Relaxed point defects in MgZnO2 (P3m1)

Each is one defect in a periodic cell, named by the atoms that it adds and removes. Nearby atoms may have rearranged, and its site needn't be the most stable one. Unless it was free, the lattice is the bulk crystal's, which may come from another functional.

Cu in place of one Mg atom (CuMg17O36Zn18, charge -1), loosely relaxed in r2SCAN:
72
Lattice="9.7839 0 0 4.892 8.4731 0 0 0 10.2552" pbc="T T T"
Cu 0.08 0.108 0.046
Mg 9.787 5.646 0.002
O 6.516 1.888 0.547
O 4.895 4.687 0.545
O 8.147 4.706 0.531
O 11.432 4.71 0.529
O 9.793 7.541 0.528
O 3.272 1.885 0.55
O 9.779 2.033 0.613
O 6.62 7.459 0.59
O 12.99 7.488 0.572
Zn 9.78 1.844 2.544
Zn 3.252 1.873 2.53
Zn 6.531 1.875 2.528
Zn 4.892 4.705 2.525
Zn 8.143 4.697 2.506
Zn 11.426 4.698 2.504
Zn 6.488 7.533 2.522
Zn 9.785 7.538 2.504
Zn 13.087 7.545 2.504
O 4.892 2.817 3.142
O 3.266 5.641 3.148
O 9.786 5.645 3.12
O 11.418 8.469 3.145
O 1.638 2.825 3.158
O 8.145 2.826 3.162
O 6.522 5.633 3.158
O 4.896 8.468 3.244
O 8.156 8.468 3.151
Mg 1.629 2.823 5.128
Mg 4.895 2.821 5.115
Mg 8.161 2.823 5.131
Mg 6.528 5.648 5.128
Mg 9.788 5.647 5.1
Mg 3.262 5.651 5.119
Mg 8.155 8.466 5.122
Mg 11.422 8.465 5.118
Mg 4.893 8.469 5.217
O 3.266 1.882 5.673
O 6.524 1.88 5.672
O 9.789 1.903 5.697
O 4.893 4.702 5.671
O 8.163 4.709 5.675
O 11.415 4.709 5.672
O 6.547 7.518 5.691
O 9.789 7.526 5.67
O 13.027 7.516 5.692
Zn 3.257 1.875 7.656
Zn 6.523 1.875 7.655
Zn 9.785 1.873 7.702
Zn 4.89 4.701 7.653
Zn 8.159 4.705 7.661
Zn 11.41 4.704 7.658
Zn 6.524 7.525 7.697
Zn 9.785 7.526 7.658
Zn 13.039 7.523 7.698
O 4.889 8.46 8.135
O 3.275 -0.001 8.268
O 6.51 0.002 8.27
O 1.642 2.829 8.268
O 4.892 2.817 8.266
O 8.142 2.827 8.265
O 3.26 5.627 8.265
O 6.523 5.627 8.264
O 9.785 5.647 8.273
Mg 4.891 2.816 10.247
Mg 8.147 2.817 10.246
Mg 6.51 5.644 10.244
Mg 3.283 5.659 10.246
Mg 3.247 0.001 10.251
Mg 6.552 0.003 10.252
Mg 1.636 2.815 10.25

Cu in place of one Mg atom (CuMg17O36Zn18, charge +1, atomic moments summing to 1.9 μB), relaxed in r2SCAN:
72
Lattice="9.7839 0 0 4.892 8.4731 0 0 0 10.2552" pbc="T T T"
Cu 0.044 0.027 0.015
Mg 4.877 2.81 -0.001
O 9.753 1.881 0.544
O 6.495 7.503 0.531
O 3.243 1.869 0.557
O 6.517 1.888 0.56
O 4.897 4.692 0.558
O 8.163 4.713 0.553
O 11.427 4.723 0.552
O 9.805 7.531 0.55
O 13.121 7.566 0.551
Zn 3.259 1.878 2.539
Zn 6.516 1.886 2.542
Zn 4.896 4.694 2.54
Zn 8.16 4.707 2.537
Zn 11.415 4.71 2.534
Zn 6.515 7.519 2.542
Zn 9.792 7.524 2.533
Zn 9.774 1.884 2.552
Zn 13.065 7.538 2.563
O 4.884 2.816 3.149
O 8.155 2.82 3.146
O 11.401 2.819 3.133
O 9.789 5.648 3.145
O 3.267 5.66 3.132
O 6.523 5.65 3.139
O 8.142 8.457 3.126
O 11.431 8.466 3.134
O 0.011 0.003 3.15
Mg 0.009 0.001 5.126
Mg 6.53 -0.001 5.125
Mg 1.63 2.824 5.126
Mg 4.889 2.819 5.129
Mg 8.154 2.822 5.131
Mg 3.267 5.648 5.123
Mg 6.527 5.644 5.125
Mg 9.788 5.648 5.125
Mg 8.156 8.465 5.121
O 3.256 1.874 5.665
O 6.525 1.88 5.669
O 9.787 1.872 5.704
O 4.895 4.707 5.664
O 8.159 4.706 5.67
O 11.423 4.707 5.672
O 6.518 7.532 5.697
O 9.792 7.534 5.669
O 13.064 7.537 5.695
Zn 3.256 1.876 7.644
Zn 6.51 1.881 7.645
Zn 4.888 4.692 7.64
Zn 8.161 4.704 7.646
Zn 9.782 1.919 7.67
Zn 11.421 4.708 7.652
Zn 6.559 7.505 7.663
Zn 9.793 7.527 7.65
Zn 13.03 7.519 7.661
O 1.631 2.822 8.281
O 4.883 2.816 8.272
O 8.145 2.819 8.272
O 6.52 5.638 8.267
O 9.789 5.646 8.266
O 3.272 5.655 8.278
O 8.157 8.468 8.278
O 11.429 8.472 8.28
O 0.018 0.002 8.356
Mg 8.119 2.841 10.244
Mg 3.289 5.635 10.249
Mg 6.52 5.603 10.238
Mg 9.789 5.648 10.244
Mg 8.171 8.471 10.249
Mg 6.531 0.023 10.251
Mg 1.64 2.838 10.253

Cu in place of one Mg atom (CuMg17O36Zn18, charge -3), relaxed in r2SCAN:
72
Lattice="9.7839 0 0 4.892 8.4731 0 0 0 10.2552" pbc="T T T"
Cu 0.027 0.01 0.015
Mg 3.25 0.01 0.005
Mg 6.538 0.013 0.006
Mg 1.632 2.812 0.005
Mg 4.889 2.825 0.011
Mg 8.151 2.811 0.003
Mg 9.783 5.65 0.016
Mg 3.279 5.659 0.006
Mg 6.509 5.656 0.003
O 8.143 4.702 0.539
O 11.426 4.706 0.537
O 9.788 7.545 0.537
O 3.271 1.889 0.565
O 6.512 1.893 0.564
O 9.782 2.005 0.599
O 4.894 4.696 0.564
O 6.629 7.47 0.603
O 12.952 7.48 0.595
Zn 9.783 1.832 2.534
Zn 8.142 4.701 2.523
Zn 11.426 4.7 2.521
Zn 9.784 7.542 2.521
Zn 6.479 7.553 2.538
Zn 13.088 7.555 2.532
Zn 3.255 1.878 2.556
Zn 6.529 1.879 2.555
Zn 4.892 4.712 2.555
O 9.786 5.648 3.134
O 3.265 -0.001 3.167
O 1.632 2.826 3.166
O 4.893 2.823 3.167
O 8.153 2.826 3.168
O 3.262 5.648 3.166
O 6.523 5.645 3.17
O 11.415 8.472 3.166
O 4.893 8.472 3.274
Mg 4.892 2.825 5.134
Mg 8.155 2.828 5.132
Mg 11.41 2.827 5.13
Mg 9.784 5.65 5.108
Mg 6.525 5.65 5.133
Mg 13.04 5.652 5.13
Mg 8.152 8.47 5.131
Mg 11.413 8.469 5.13
Mg 0 0.001 5.252
O 3.261 1.884 5.682
O 6.521 1.882 5.682
O 9.783 1.915 5.689
O 4.89 4.707 5.683
O 8.159 4.711 5.679
O 11.409 4.71 5.679
O 6.55 7.516 5.69
O 9.783 7.527 5.679
O 13.017 7.517 5.689
Zn 3.261 1.882 7.676
Zn 6.522 1.882 7.676
Zn 9.785 1.898 7.702
Zn 4.891 4.707 7.677
Zn 8.158 4.708 7.675
Zn 11.412 4.709 7.675
Zn 6.537 7.523 7.703
Zn 9.785 7.527 7.676
Zn 13.031 7.522 7.702
O 0 -0.001 8.07
O 3.277 0.005 8.286
O 6.51 0.006 8.286
O 1.644 2.834 8.286
O 4.893 2.824 8.292
O 8.142 2.832 8.283
O 3.26 5.634 8.286
O 6.526 5.633 8.284
O 9.786 5.649 8.292

Cu in place of one Mg atom (CuMg17O36Zn18, atomic moments summing to 1 μB), loosely relaxed in r2SCAN:
72
Lattice="9.7839 0 0 4.892 8.4731 0 0 0 10.2552" pbc="T T T"
Mg 4.868 2.804 0.004
Mg 9.787 5.643 0.005
Mg 3.276 5.657 0.01
Mg 11.439 8.47 0.01
O 9.749 1.922 0.532
O 8.152 4.699 0.542
O 11.423 4.705 0.548
O 6.544 7.472 0.527
O 9.794 7.53 0.548
O 3.24 1.862 0.553
O 6.503 1.879 0.558
O 4.887 4.683 0.558
O 13.043 7.521 0.588
Zn 3.237 1.866 2.536
Zn 6.506 1.872 2.541
Zn 9.757 1.869 2.519
Zn 4.877 4.695 2.54
Zn 8.146 4.699 2.523
Zn 11.418 4.702 2.529
Zn 6.502 7.511 2.517
Zn 9.79 7.525 2.529
Zn 13.049 7.528 2.541
O 4.87 2.809 3.147
O 8.139 2.818 3.149
O 11.39 2.814 3.138
O 6.514 5.635 3.146
O 9.781 5.639 3.139
O 8.14 8.449 3.135
O 3.257 5.642 3.167
O 4.901 8.472 3.156
O 11.413 8.466 3.166
Mg 0.017 0 5.13
Mg 1.63 2.823 5.12
Mg 4.891 2.816 5.123
Mg 8.155 2.818 5.128
Mg 6.526 5.641 5.126
Mg 9.793 5.645 5.119
Mg 3.269 5.652 5.143
Mg 8.162 8.46 5.118
Mg 11.431 8.465 5.143
O 3.259 1.873 5.664
O 6.523 1.88 5.679
O 9.788 1.881 5.689
O 4.897 4.698 5.676
O 8.163 4.704 5.666
O 11.422 4.706 5.683
O 6.533 7.524 5.686
O 9.795 7.526 5.681
O 13.071 7.537 5.71
Zn 3.256 1.872 7.645
Zn 8.165 4.701 7.646
Zn 6.51 1.874 7.659
Zn 9.786 1.907 7.669
Zn 4.887 4.694 7.656
Zn 11.423 4.712 7.668
Zn 6.56 7.511 7.666
Zn 9.81 7.519 7.666
Zn 13.081 7.538 7.698
O 0.06 0.021 8.295
O 1.641 2.828 8.272
O 4.883 2.814 8.277
O 8.142 2.82 8.264
O 6.526 5.629 8.261
O 9.787 5.64 8.279
O 3.274 5.652 8.282
O 8.178 8.467 8.269
O 11.438 8.469 8.282
Cu 0.103 0.048 10.245
Mg 8.117 2.821 10.239
Mg 11.412 2.823 10.247
Mg 6.509 5.607 10.236
Mg 8.159 8.46 10.244
